Relaxed structures: Fm-3m GdSb(100) on Fm-3m Cu(111)

3 cells of GdSb(100) on 10 of Cu(111), with [011] along [1-21]; the film is strained by −0.7% and −4.5% in the plane and +0.7% along its normal. The learned potential PET-MAD placed the film on the substrate, for up to three pairs of terminations. DFT then relaxed up to 6 Å on each side of the interface, with the rest of the substrate held and the rest of the film rigid, and the same atoms of each slab alone.

The interface (60 Cu, 12 Gd and 12 Sb atoms), relaxed in r2SCAN+rVV10:
84
Lattice="0 4.3716 0 -12.6197 0 0 0 0 35.84" pbc="T T F"
Cu -11.357 0.724 6.902
Cu -8.833 0.724 6.902
Cu -6.309 0.724 6.902
Cu -3.785 0.724 6.902
Cu -1.261 0.724 6.902
Cu -10.095 2.909 6.902
Cu -7.571 2.909 6.902
Cu -5.047 2.909 6.902
Cu -2.523 2.909 6.902
Cu 0.001 2.909 6.902
Cu -10.096 1.452 8.93
Cu -7.572 1.452 8.93
Cu -5.048 1.452 8.93
Cu -2.524 1.452 8.93
Cu 0 1.452 8.93
Cu -11.358 3.638 8.93
Cu -8.834 3.638 8.93
Cu -6.31 3.638 8.93
Cu -3.786 3.638 8.93
Cu -1.262 3.638 8.93
Cu -12.615 0.002 10.962
Cu -10.091 0.002 10.962
Cu -7.567 0.002 10.962
Cu -5.043 0.002 10.962
Cu -2.519 0.002 10.962
Cu -11.353 2.188 10.962
Cu -8.829 2.188 10.962
Cu -6.305 2.188 10.962
Cu -3.781 2.188 10.962
Cu -1.257 2.188 10.962
Cu -11.355 0.726 13.003
Cu -8.828 0.726 13.002
Cu -6.31 0.722 13.006
Cu -3.779 0.723 13.007
Cu -1.261 0.728 13.001
Cu -12.611 2.92 13.011
Cu -10.098 2.918 13.012
Cu -7.567 2.918 13.008
Cu -5.043 2.913 13.02
Cu -2.523 2.919 13.009
Cu -10.081 1.45 15.034
Cu -5.049 1.431 15.04
Cu -7.576 1.461 15.043
Cu -2.515 1.461 15.043
Cu -0.012 1.456 15.034
Cu -8.844 3.636 15.055
Cu -6.301 3.63 15.074
Cu -3.788 3.635 15.081
Cu -1.252 3.641 15.052
Cu -11.357 3.662 15.082
Cu -7.579 0.012 17.047
Cu -11.355 2.183 17.03
Cu -10.097 0.008 17.13
Cu -2.515 0.021 17.065
Cu -0.001 0.023 17.119
Cu -8.83 2.208 17.129
Cu -6.305 2.153 17.104
Cu -3.797 2.152 17.088
Cu -1.267 2.225 17.129
Cu -5.047 4.316 17.143
Sb -9.348 1.089 19.486
Sb -5.139 1.133 19.468
Sb -0.935 1.075 19.477
Gd -11.451 3.273 19.707
Gd -7.247 3.289 19.706
Gd -3.034 3.285 19.71
Gd -9.349 1.098 22.694
Gd -5.142 1.101 22.693
Gd -0.935 1.097 22.694
Sb -11.453 3.284 22.757
Sb -7.245 3.285 22.756
Sb -3.039 3.285 22.757
Sb -9.349 1.099 25.792
Sb -5.143 1.099 25.792
Sb -0.936 1.099 25.792
Gd -11.451 3.284 25.88
Gd -7.244 3.284 25.88
Gd -3.038 3.284 25.88
Gd -9.351 1.101 28.792
Gd -5.145 1.101 28.792
Gd -0.938 1.101 28.792
Sb -11.454 3.285 29.072
Sb -7.247 3.285 29.072
Sb -3.041 3.285 29.072

The strained slab of Fm-3m GdSb(100) alone (12 Gd and 12 Sb atoms), relaxed in r2SCAN+rVV10:
24
Lattice="0 4.3716 0 -12.6197 0 0 0 0 23.04" pbc="T T F"
Sb -9.347 1.093 6.698
Sb -5.14 1.093 6.698
Sb -0.933 1.093 6.698
Gd -11.45 3.279 6.943
Gd -7.243 3.279 6.943
Gd -3.037 3.279 6.943
Gd -9.346 1.093 9.895
Gd -5.139 1.093 9.895
Gd -0.933 1.093 9.895
Sb -11.449 3.279 9.99
Sb -7.243 3.279 9.99
Sb -3.036 3.279 9.99
Sb -9.346 1.092 13.024
Sb -5.139 1.092 13.024
Sb -0.933 1.092 13.024
Gd -11.447 3.277 13.113
Gd -7.241 3.277 13.113
Gd -3.034 3.277 13.113
Gd -9.348 1.094 16.025
Gd -5.141 1.094 16.025
Gd -0.935 1.094 16.025
Sb -11.45 3.279 16.304
Sb -7.244 3.279 16.304
Sb -3.037 3.279 16.304
